Relaxed structures from a DFT study of Ag on Si's site in Si (Fd-3m)

They can include metastable forms and reference structures, such as a clean host or a free molecule. Learned potentials proposed many of the starting structures, and made any amorphous part.

A periodic cell (AgSi255, charge -1), relaxed in HSE06:
256
Lattice="-10.8781 10.8781 10.8781 10.8781 -10.8781 10.8781 10.8781 10.8781 -10.8781" pbc="T T T"
Si 10.873 8.158 -8.158
Si 12.232 9.52 -6.8
Si 9.506 12.243 -6.801
Si 8.15 8.151 -5.444
Si 10.868 10.881 -5.445
Si 8.143 13.61 -5.448
Si 9.524 4.081 -4.075
Si 14.953 4.086 -4.076
Si 6.793 6.787 -4.084
Si 12.236 6.8 -4.086
Si 9.506 9.516 -4.09
Si 6.766 12.244 -4.11
Si 8.112 10.876 -2.765
Si 5.447 2.716 -2.709
Si 10.886 2.732 -2.704
Si 16.31 2.728 -2.712
Si 2.722 5.426 -2.72
Si 8.16 5.44 -2.716
Si 13.601 5.453 -2.718
Si 5.432 8.151 -2.726
Si 10.875 8.159 -2.731
Si 5.429 13.61 -2.734
Si 4.082 1.358 -1.352
Si 1.358 4.079 -1.352
Si 6.801 4.081 -1.353
Si 4.075 6.793 -1.362
Si 9.517 6.808 -1.36
Si 6.787 9.516 -1.37
Si 12.228 9.521 -1.376
Si 4.075 12.243 -1.37
Si 9.453 12.239 -1.423
Si 1.361 14.964 -1.362
Si 6.791 14.959 -1.363
Si 1.355 20.399 -1.352
Si 9.548 1.366 -1.328
Si 14.951 1.367 -1.35
Si 20.385 1.362 -1.348
Si 12.24 4.105 -1.347
Si 10.782 10.867 -0.094
Si 5.447 0.003 0.007
Si 10.897 -0.001 0.021
Si 16.296 0.002 0.021
Si 21.746 -0.002 0.006
Si 2.718 2.717 0.004
Si 8.172 2.732 0.01
Si 13.597 2.737 0.007
Si 0.001 5.441 0.003
Si 5.436 5.438 0.003
Si 10.895 5.484 0.018
Si 2.719 8.158 -0.004
Si 8.145 8.159 -0.002
Si 5.432 10.881 -0.009
Si 2.718 13.599 -0.004
Si 8.147 13.594 -0.009
Si 0.001 16.319 0.003
Si 5.436 16.316 0.003
Si 4.082 -1.358 1.362
Si 9.527 -1.367 1.366
Si 14.947 -1.369 1.37
Si 20.384 -1.365 1.363
Si 1.354 1.358 1.362
Si 6.809 1.365 1.363
Si 12.246 1.37 1.37
Si 17.666 1.367 1.366
Si -1.364 4.086 1.363
Si 4.077 4.077 1.362
Si 9.529 4.105 1.363
Si 14.953 4.106 1.363
Si 1.36 6.801 1.361
Si 6.791 6.8 1.36
Si 12.252 6.871 1.376
Si -1.353 9.52 1.356
Si 4.076 9.52 1.356
Si 9.501 9.521 1.351
Si 1.361 12.236 1.356
Si 6.79 12.236 1.356
Si -1.354 14.957 1.36
Si 4.076 14.955 1.361
Si 1.359 17.68 1.362
Si 5.442 -2.72 2.72
Si 2.718 0 2.72
Si 8.168 0 2.72
Si 13.596 0 2.72
Si 19.025 0 2.72
Si -0.005 2.721 2.72
Si 5.442 2.721 2.721
Si 10.884 2.737 2.721
Si 16.309 2.737 2.719
Si 2.718 5.439 2.72
Si 8.158 5.453 2.724
Si 13.596 5.479 2.72
Si 0.003 8.162 2.721
Si 5.434 8.162 2.719
Si -2.71 10.878 2.72
Si 2.718 10.878 2.72
Si 8.147 10.878 2.72
Si 0.003 13.595 2.72
Si 5.434 13.595 2.721
Si -2.722 16.304 2.724
Si 2.718 16.317 2.72
Si 10.886 8.226 2.751
Si 4.077 -4.077 4.078
Si 6.809 -1.365 4.077
Si 12.246 -1.369 4.071
Si 17.666 -1.367 4.075
Si 4.082 1.358 4.078
Si 9.527 1.367 4.075
Si 14.947 1.37 4.071
Si 1.359 4.077 4.078
Si 6.801 4.085 4.077
Si 12.24 4.106 4.077
Si -1.354 6.8 4.081
Si 4.076 6.801 4.079
Si 9.519 6.825 4.075
Si -4.064 9.521 4.089
Si 1.361 9.521 4.084
Si 6.79 9.52 4.084
Si -1.353 12.236 4.084
Si 4.076 12.236 4.084
Si 9.501 12.235 4.089
Si 1.36 14.955 4.079
Si 6.791 14.957 4.081
Si -1.364 17.671 4.077
Si 5.436 -5.437 5.437
Si 2.718 -2.716 5.436
Si 8.172 -2.731 5.43
Si 13.597 -2.736 5.433
Si 5.447 -0.002 5.434
Si 10.897 0.002 5.42
Si 16.296 -0.001 5.419
Si 2.719 2.717 5.436
Si 8.165 2.728 5.434
Si 13.596 2.737 5.433
Si 0.001 5.438 5.437
Si 5.436 5.441 5.437
Si 10.878 5.465 5.438
Si -2.708 8.159 5.442
Si 2.718 8.158 5.444
Si 8.147 8.163 5.449
Si 0.005 10.881 5.449
Si 5.432 10.876 5.449
Si -2.711 13.594 5.449
Si 2.719 13.599 5.444
Si 8.145 13.598 5.442
Si 0.001 16.316 5.437
Si -5.345 10.866 5.535
Si 10.782 10.89 5.535
Si 6.801 -4.081 6.793
Si 12.24 -4.104 6.787
Si 4.082 -1.358 6.792
Si 9.548 -1.365 6.768
Si 14.951 -1.367 6.79
Si 1.355 1.358 6.792
Si 6.808 1.362 6.789
Si 12.242 1.367 6.79
Si -1.365 4.081 6.793
Si 4.079 4.079 6.792
Si 9.522 4.092 6.794
Si 14.953 4.105 6.787
Si -4.08 6.807 6.8
Si 1.361 6.793 6.802
Si 6.791 6.797 6.803
Si 12.242 6.825 6.798
Si -6.791 9.521 6.816
Si -1.35 9.516 6.81
Si 4.075 9.514 6.811
Si 1.362 12.243 6.811
Si 6.787 12.241 6.81
Si 9.453 9.518 6.863
Si -4.017 12.239 6.863
Si 5.447 -2.716 8.149
Si 10.886 -2.731 8.145
Si 2.718 0 8.148
Si 8.203 0.003 8.113
Si 13.596 0 8.149
Si -0.01 2.716 8.149
Si 5.44 2.72 8.147
Si 10.875 -8.159 8.171
Si 8.16 -5.439 8.156
Si 10.883 2.728 8.152
Si -2.723 5.44 8.157
Si 2.714 5.426 8.16
Si 8.155 5.439 8.162
Si 13.592 5.453 8.158
Si 5.429 8.147 8.174
Si -5.438 8.159 8.171
Si 0.005 8.151 8.167
Si 10.868 8.163 8.169
Si -8.16 10.878 8.17
Si -2.675 10.876 8.205
Si 2.718 10.878 8.169
Si 8.112 10.881 8.205
Si 6.793 -6.786 9.524
Si 4.073 -4.053 9.521
Si 9.524 -4.081 9.515
Si 6.861 -1.36 9.455
Si 12.24 -1.365 9.508
Si 4.087 1.358 9.502
Si 9.528 1.362 9.508
Si 1.364 4.054 9.52
Si 6.798 4.071 9.518
Si -6.799 6.8 9.526
Si -1.356 6.787 9.524
Si 4.075 6.774 9.531
Si 9.513 6.797 9.526
Si -4.07 9.516 9.53
Si 1.364 9.511 9.528
Si 6.766 9.513 9.55
Si 5.533 0.012 10.784
Si 8.15 -8.151 10.885
Si 5.436 -5.413 10.88
Si 2.749 -2.652 10.888
Si 8.167 -2.716 10.869
Si 10.883 -0.002 10.87
Si 2.688 2.653 10.887
Si 8.17 2.72 10.876
Si 0 5.413 10.88
Si 5.42 5.395 10.896
Si 2.717 8.142 10.886
Si 8.143 8.147 10.888
Si -8.159 8.162 10.883
Si -2.713 8.151 10.885
Si 4.18 -1.253 12.136
Si 1.256 1.255 12.136
Si 6.796 -4.053 12.244
Si 6.814 1.357 12.229
Si -1.359 4.053 12.244
Si -4.078 6.793 12.241
Si 1.361 6.772 12.241
Si 6.785 6.774 12.242
Si 4.062 4.008 12.254
Si 8.156 -5.425 13.594
Si 5.429 -2.652 13.568
Ag 2.718 0.001 13.598
Si 0.008 2.653 13.568
Si 5.429 2.653 13.629
Si -2.72 5.426 13.594
Si 2.718 5.4 13.598
Si 0.006 8.142 13.597
Si 5.431 8.142 13.599
Si 4.062 -4.008 14.942
Si 1.374 4.008 14.942
Si 6.785 -6.773 14.955
Si 6.796 4.053 14.953
Si -1.349 6.774 14.955
Si 4.075 6.772 14.955
Si 1.256 -1.254 15.061
Si 4.181 1.254 15.06
Si 5.42 -5.395 16.3
Si 2.688 -2.653 16.309
Si 2.749 2.652 16.308
Si 0.016 5.395 16.3
Si 5.436 5.413 16.316
Si 1.349 1.357 17.694
Si -1.362 4.071 17.678
Si 4.073 4.053 17.676

A periodic cell (AgSi255, charge -2, net moment 1 μB), relaxed in HSE06:
256
Lattice="-10.8781 10.8781 10.8781 10.8781 -10.8781 10.8781 10.8781 10.8781 -10.8781" pbc="T T T"
Si 9.523 9.523 -9.521
Si 8.159 10.88 -8.16
Si 6.803 9.519 -6.801
Si 6.795 14.956 -6.797
Si 8.191 8.156 -5.472
Si 5.445 5.439 -5.44
Si 8.154 13.595 -5.435
Si 5.433 16.309 -5.429
Si 9.52 4.078 -4.08
Si 14.955 4.083 -4.073
Si 6.84 6.805 -4.121
Si 12.238 6.796 -4.085
Si 4.081 9.514 -4.072
Si 9.52 9.519 -4.084
Si 6.796 12.23 -4.077
Si 4.077 14.941 -4.072
Si 5.49 8.143 -2.77
Si 5.439 2.736 -2.72
Si 16.317 2.72 -2.717
Si 8.159 5.439 -2.725
Si 13.597 5.443 -2.716
Si 2.757 5.471 -2.716
Si 10.877 8.156 -2.723
Si 8.157 10.871 -2.714
Si 5.423 13.566 -2.704
Si 2.717 16.305 -2.715
Si 4.077 1.378 -1.358
Si 9.523 1.355 -1.357
Si 12.237 4.08 -1.359
Si 4.141 6.844 -1.425
Si 9.516 6.8 -1.361
Si 6.791 9.514 -1.361
Si 12.236 9.514 -1.36
Si 1.361 14.938 -1.358
Si 6.791 14.941 -1.358
Si 4.072 17.67 -1.353
Si 1.37 4.132 -1.348
Si 6.805 4.084 -1.349
Si 4.068 12.184 -1.348
Si 0.004 0.011 0.002
Si 5.434 0.011 -0.001
Si 2.719 2.748 0
Si 8.166 2.717 -0.006
Si 13.597 2.719 0
Si 19.027 2.716 0.006
Si 10.876 5.441 -0.001
Si 0.001 5.47 0.039
Si 5.434 5.473 -0.039
Ag 2.72 8.158 0.002
Si 8.154 8.158 0
Si 5.437 10.847 0.039
Si 10.876 10.875 0.001
Si 2.719 13.568 0
Si 0.003 16.305 -0.001
Si 5.434 16.305 0.002
Si 4.067 4.132 1.348
Si 1.371 12.184 1.348
Si 6.807 12.235 1.35
Si 4.072 -1.353 1.353
Si 9.512 -1.358 1.36
Si 1.361 1.378 1.358
Si 6.791 1.376 1.359
Si 12.238 1.358 1.36
Si 17.67 1.355 1.358
Si 9.518 4.08 1.361
Si 14.957 4.08 1.359
Si 1.293 6.843 1.422
Si 6.79 6.803 1.362
Si 12.236 6.802 1.36
Si -1.353 9.513 1.362
Si 4.144 9.475 1.423
Si 9.516 9.517 1.361
Si -1.353 14.941 1.359
Si 4.077 14.938 1.358
Si 1.366 17.67 1.353
Si 10.873 -2.718 2.72
Si 2.718 0.011 2.716
Si 8.148 0.008 2.714
Si 13.596 -0.003 2.721
Si -0.002 2.735 2.721
Si 10.877 2.721 2.717
Si 16.314 2.718 2.72
Si 5.422 2.75 2.704
Si -2.722 5.438 2.726
Si 8.156 5.445 2.714
Si 13.597 5.443 2.717
Si 2.679 5.472 2.716
Si 10.877 8.16 2.724
Si 2.759 10.845 2.716
Si 8.16 10.878 2.726
Si 0.015 13.566 2.704
Si 5.44 13.581 2.721
Si -2.71 16.309 2.714
Si 2.72 16.305 2.715
Si 0.015 19.037 2.704
Si -0.052 8.142 2.771
Si 5.489 8.175 2.771
Si 14.958 -4.078 4.081
Si 1.362 -1.355 4.074
Si 6.775 -1.358 4.056
Si 12.236 -1.362 4.081
Si -1.357 1.366 4.077
Si 4.077 1.376 4.072
Si 9.516 1.36 4.077
Si 14.957 1.359 4.079
Si 1.369 4.083 4.087
Si 6.796 4.086 4.077
Si 12.24 4.083 4.074
Si -1.403 6.805 4.122
Si 4.08 6.803 4.071
Si 9.52 6.797 4.084
Si 14.956 6.796 4.085
Si -4.082 9.519 4.084
Si 1.358 9.514 4.071
Si 6.841 9.512 4.122
Si -1.358 12.23 4.077
Si 4.069 12.234 4.087
Si 1.36 14.941 4.072
Si -4.079 14.957 4.077
Si 6.795 14.95 4.076
Si -1.337 17.674 4.056
Si 4.076 17.672 4.074
Si 10.883 -5.433 5.44
Si 2.719 -2.72 5.434
Si 8.125 -2.718 5.406
Si 13.597 -2.72 5.443
Si 0.001 0.002 5.438
Si 5.433 0.008 5.429
Si 10.871 0 5.438
Si 16.311 -0.007 5.441
Si 2.713 2.717 5.448
Si 8.154 2.721 5.436
Si 13.591 2.721 5.431
Si -0.007 5.438 5.441
Si 5.433 5.445 5.437
Si 10.879 5.436 5.441
Si 2.719 8.158 5.435
Si -5.441 10.88 5.441
Si 0.005 10.871 5.437
Si 5.445 10.878 5.441
Si -2.717 13.595 5.436
Si 2.725 13.6 5.448
Si 0.005 16.309 5.429
Si 5.437 16.314 5.438
Si -2.753 8.156 5.472
Si 8.191 8.16 5.472
Si 9.52 -6.793 6.801
Si 6.796 -4.081 6.794
Si 12.235 -4.076 6.806
Si 4.078 -1.358 6.794
Si 9.476 -1.367 6.757
Si 1.361 1.355 6.805
Si 6.796 1.36 6.798
Si 12.248 1.355 6.792
Si -1.362 4.078 6.802
Si 4.079 4.08 6.799
Si 9.521 4.072 6.802
Si -4.103 6.796 6.822
Si 1.358 6.8 6.797
Si 6.803 6.797 6.801
Si 12.24 6.793 6.804
Si -6.802 9.523 6.804
Si -1.365 9.519 6.801
Si 4.08 9.516 6.797
Si 9.541 9.52 6.822
Si -4.083 12.244 6.802
Si 1.358 12.237 6.799
Si 6.799 12.238 6.802
Si 10.826 -2.705 8.108
Si 10.893 -8.128 8.174
Si 8.159 -5.433 8.164
Si 5.439 -2.718 8.155
Si 2.719 -0.005 8.162
Si 8.157 -0.001 8.153
Si 13.559 -0.034 8.163
Si -0.001 2.718 8.161
Si 5.436 2.721 8.158
Si 10.877 2.702 8.158
Si -2.73 5.431 8.165
Si 2.718 5.441 8.157
Si 8.159 5.436 8.16
Si -5.455 8.159 8.174
Si -0.005 8.156 8.158
Si 5.442 8.16 8.158
Si 10.893 8.157 8.174
Si -8.158 10.889 8.163
Si -2.722 10.88 8.16
Si 2.719 10.875 8.157
Si 8.168 10.886 8.165
Si 0.002 13.596 8.158
Si 9.525 -9.503 9.52
Si 6.798 -6.799 9.518
Si 4.08 -4.076 9.519
Si 9.525 -4.076 9.517
Si 6.8 -1.362 9.517
Si 12.174 -1.407 9.454
Si -1.36 1.359 9.518
Si 4.079 1.358 9.519
Si 9.511 1.354 9.529
Si 1.36 4.081 9.518
Si 6.793 4.083 9.521
Si -1.366 6.796 9.519
Si 4.079 6.802 9.518
Si 9.523 6.793 9.521
Si -9.512 9.525 9.526
Si -4.085 9.523 9.521
Si 1.359 9.515 9.518
Si 6.804 9.52 9.519
Si 4.078 12.236 9.518
Si 10.882 -0.035 10.84
Si 5.44 -5.437 10.879
Si 2.719 -2.72 10.878
Si 8.161 -2.72 10.878
Si 5.44 -0.003 10.878
Si -2.711 2.722 10.884
Si 2.719 2.719 10.878
Si 8.15 2.721 10.872
Si 0.003 5.443 10.879
Si 5.436 5.443 10.878
Si -8.159 8.158 10.878
Si -2.725 8.158 10.878
Si 2.719 8.158 10.878
Si 8.163 8.158 10.878
Si 0.002 10.873 10.878
Si 5.435 10.873 10.879
Si 9.509 -6.796 12.228
Si 6.8 -4.079 12.24
Si 4.08 -1.364 12.238
Si 1.359 1.358 12.237
Si 6.798 1.359 12.239
Si -1.354 4.084 12.236
Si 4.078 4.08 12.238
Si -4.085 6.793 12.235
Si 1.359 6.802 12.239
Si 6.804 6.796 12.238
Si 4.078 9.514 12.239
Si 5.439 -2.722 13.602
Si 2.719 -0.005 13.595
Si 8.16 -0.007 13.592
Si 0.002 2.72 13.598
Si 5.439 2.718 13.595
Si -2.722 5.436 13.596
Si 2.72 5.441 13.599
Si -5.455 8.157 13.583
Si 5.442 8.156 13.598
Si 1.36 -1.358 14.963
Si -1.357 1.36 14.959
Si 4.076 1.355 14.952
Si 1.359 4.079 14.957
Si -1.365 6.797 14.955
Si 2.719 -2.72 16.323
Si 0.005 0.007 16.327
Si -2.717 2.721 16.321
Si 2.725 2.716 16.309
Si 1.36 1.375 17.684
Si 4.068 4.083 17.669

The perfect supercell (Si256), relaxed in DD-r2SCAN (8.5% exact exchange):
256
Lattice="-10.8755 10.8755 10.8755 10.8755 -10.8755 10.8755 10.8755 10.8755 -10.8755" pbc="T T T"
Si 9.516 9.516 -9.516
Si 10.875 8.157 -8.156
Si 8.156 10.876 -8.156
Si 9.515 6.797 -6.797
Si 6.797 9.516 -6.797
Si 5.437 5.438 -5.438
Si 10.875 5.438 -5.438
Si 8.156 8.157 -5.437
Si 5.437 10.876 -5.438
Si 4.078 4.078 -4.078
Si 9.516 4.078 -4.078
Si 14.953 4.078 -4.078
Si 6.797 6.797 -4.078
Si 12.234 6.797 -4.078
Si 4.078 9.516 -4.078
Si 9.516 9.516 -4.078
Si 6.797 12.235 -4.078
Si 4.078 14.954 -4.078
Si 5.437 2.719 -2.719
Si 10.875 2.719 -2.719
Si 16.313 2.719 -2.719
Si 2.718 5.438 -2.719
Si 8.156 5.438 -2.719
Si 13.594 5.438 -2.719
Si 5.437 8.157 -2.719
Si 10.875 8.157 -2.719
Si 2.718 10.876 -2.719
Si 8.156 10.875 -2.719
Si 5.437 13.594 -2.719
Si 2.718 16.313 -2.719
Si 4.078 1.359 -1.359
Si 9.515 1.359 -1.359
Si 14.953 1.359 -1.359
Si 1.359 4.078 -1.359
Si 6.797 4.078 -1.359
Si 12.234 4.078 -1.359
Si 4.078 6.797 -1.359
Si 9.516 6.797 -1.359
Si 1.359 9.516 -1.359
Si 6.797 9.516 -1.359
Si 4.078 12.235 -1.359
Si 1.359 14.954 -1.359
Si -0.001 0 0
Si 5.437 0 0
Si 10.875 0 0
Si 16.313 0 0
Si 2.718 2.719 0
Si 8.156 2.719 0
Si 13.594 2.719 0
Si -0.001 5.438 0
Si 5.437 5.438 0
Si 10.875 5.438 0
Si 2.718 8.157 0
Si 8.156 8.157 0
Si -0.001 10.876 0
Si 5.437 10.876 0
Si 2.718 13.594 0
Si -0.001 16.313 0
Si 4.078 -1.359 1.36
Si 9.515 -1.359 1.36
Si 14.953 -1.359 1.36
Si 1.359 1.359 1.36
Si 6.797 1.359 1.36
Si 12.234 1.359 1.36
Si 17.672 1.359 1.36
Si -1.36 4.078 1.36
Si 4.078 4.078 1.36
Si 9.515 4.078 1.36
Si 14.953 4.078 1.36
Si 1.359 6.797 1.36
Si 6.797 6.797 1.36
Si 12.234 6.797 1.36
Si -1.36 9.516 1.36
Si 4.078 9.516 1.36
Si 9.515 9.516 1.36
Si 1.359 12.235 1.36
Si 6.797 12.235 1.36
Si -1.36 14.954 1.36
Si 4.078 14.954 1.36
Si 1.359 17.673 1.36
Si 5.437 -2.719 2.719
Si 10.875 -2.719 2.719
Si 16.313 -2.719 2.719
Si 2.718 0 2.719
Si 8.156 0 2.719
Si 13.594 0 2.719
Si -0.001 2.719 2.719
Si 5.437 2.719 2.719
Si 10.875 2.719 2.719
Si 16.313 2.719 2.719
Si -2.719 5.438 2.719
Si 2.718 5.438 2.719
Si 8.156 5.438 2.719
Si 13.594 5.438 2.719
Si -0.001 8.157 2.719
Si 5.437 8.157 2.719
Si 10.875 8.157 2.719
Si -2.719 10.876 2.719
Si 2.718 10.876 2.719
Si 8.156 10.876 2.719
Si -0.001 13.594 2.719
Si 5.437 13.594 2.719
Si -2.719 16.313 2.719
Si 2.718 16.313 2.719
Si 4.078 -4.078 4.079
Si 9.515 -4.078 4.079
Si 14.953 -4.078 4.079
Si 1.359 -1.359 4.079
Si 6.797 -1.359 4.079
Si 12.234 -1.359 4.079
Si -1.36 1.359 4.079
Si 4.078 1.359 4.079
Si 9.516 1.359 4.079
Si 14.953 1.359 4.079
Si -4.079 4.078 4.079
Si 1.359 4.078 4.079
Si 6.797 4.078 4.079
Si 12.234 4.078 4.079
Si -1.36 6.797 4.079
Si 4.078 6.797 4.079
Si 9.515 6.797 4.079
Si -4.079 9.516 4.079
Si 1.359 9.516 4.079
Si 6.797 9.516 4.079
Si -1.36 12.235 4.079
Si 4.078 12.235 4.079
Si -4.079 14.954 4.079
Si 1.359 14.954 4.079
Si 5.437 -5.438 5.438
Si 10.875 -5.438 5.438
Si 2.718 -2.719 5.438
Si 8.156 -2.719 5.438
Si 13.594 -2.719 5.438
Si -0.001 0 5.438
Si 5.437 0 5.438
Si 10.875 0 5.438
Si -2.719 2.719 5.438
Si 2.718 2.719 5.438
Si 8.156 2.719 5.438
Si 13.594 2.719 5.438
Si -5.438 5.438 5.438
Si -0.001 5.438 5.438
Si 5.437 5.438 5.438
Si 10.875 5.438 5.438
Si -2.719 8.157 5.438
Si 2.718 8.157 5.438
Si 8.156 8.157 5.438
Si -5.438 10.876 5.438
Si -0.001 10.876 5.438
Si 5.437 10.876 5.438
Si -2.72 13.594 5.438
Si 2.718 13.594 5.438
Si 9.515 -6.797 6.797
Si 6.796 -4.078 6.798
Si 12.234 -4.078 6.797
Si 4.078 -1.359 6.797
Si 9.515 -1.359 6.797
Si 1.359 1.359 6.797
Si 6.797 1.359 6.797
Si 12.234 1.359 6.798
Si -1.36 4.078 6.797
Si 4.078 4.078 6.797
Si 9.515 4.078 6.797
Si -4.079 6.797 6.797
Si 1.359 6.797 6.797
Si 6.797 6.797 6.798
Si 12.234 6.797 6.797
Si -6.798 9.516 6.797
Si -1.36 9.516 6.797
Si 4.078 9.516 6.797
Si 9.516 9.516 6.797
Si -4.079 12.235 6.797
Si 1.359 12.235 6.797
Si 6.797 12.235 6.798
Si 10.875 -8.157 8.157
Si 8.156 -5.438 8.157
Si 5.437 -2.719 8.157
Si 10.875 -2.719 8.157
Si 2.718 0 8.157
Si 8.156 0 8.157
Si -0.001 2.719 8.157
Si 5.437 2.719 8.157
Si 10.875 2.719 8.157
Si -2.719 5.438 8.157
Si 2.718 5.438 8.157
Si 8.156 5.438 8.157
Si -5.438 8.157 8.157
Si -0.001 8.157 8.157
Si 5.437 8.157 8.157
Si 10.875 8.157 8.157
Si -8.157 10.876 8.157
Si -2.719 10.876 8.157
Si 2.718 10.876 8.157
Si 8.156 10.875 8.157
Si 9.515 -9.516 9.516
Si 6.797 -6.797 9.516
Si 4.078 -4.078 9.516
Si 9.516 -4.078 9.516
Si 1.359 -1.359 9.516
Si 6.797 -1.359 9.516
Si -1.36 1.359 9.516
Si 4.078 1.359 9.516
Si 9.515 1.359 9.516
Si -4.079 4.078 9.516
Si 1.359 4.078 9.516
Si 6.797 4.078 9.516
Si -6.798 6.797 9.516
Si -1.36 6.797 9.516
Si 4.078 6.797 9.516
Si 9.516 6.797 9.516
Si -9.517 9.516 9.516
Si -4.079 9.516 9.516
Si 1.359 9.516 9.516
Si 6.797 9.516 9.516
Si 8.156 -8.157 10.876
Si 5.437 -5.438 10.876
Si 2.718 -2.719 10.876
Si 8.156 -2.719 10.876
Si -0.001 0 10.876
Si 5.437 0 10.876
Si -2.719 2.719 10.876
Si 2.718 2.719 10.876
Si 8.156 2.719 10.876
Si -5.438 5.438 10.876
Si -0.001 5.438 10.876
Si 5.437 5.438 10.876
Si -8.157 8.157 10.876
Si -2.719 8.157 10.876
Si 2.718 8.157 10.876
Si 8.156 8.157 10.876
Si 6.797 -4.078 12.235
Si 4.078 -1.359 12.235
Si 1.359 1.359 12.235
Si 6.797 1.359 12.235
Si -1.36 4.078 12.235
Si 4.078 4.078 12.235
Si -4.079 6.797 12.235
Si 1.359 6.797 12.235
Si 6.797 6.797 12.235
Si 5.437 -2.719 13.595
Si 2.718 0 13.595
Si -0.001 2.719 13.595
Si 5.437 2.719 13.595
Si -2.719 5.438 13.595
Si 2.718 5.438 13.595
Si 4.078 -4.078 14.954
Si 1.359 -1.359 14.954
Si -1.36 1.359 14.954
Si 4.078 1.359 14.954
Si -4.079 4.078 14.954
Si 1.359 4.078 14.954
Si 2.718 -2.719 16.314
Si -0.001 0 16.314
Si -2.719 2.719 16.314
Si 2.718 2.719 16.314
Si 1.359 1.359 17.673
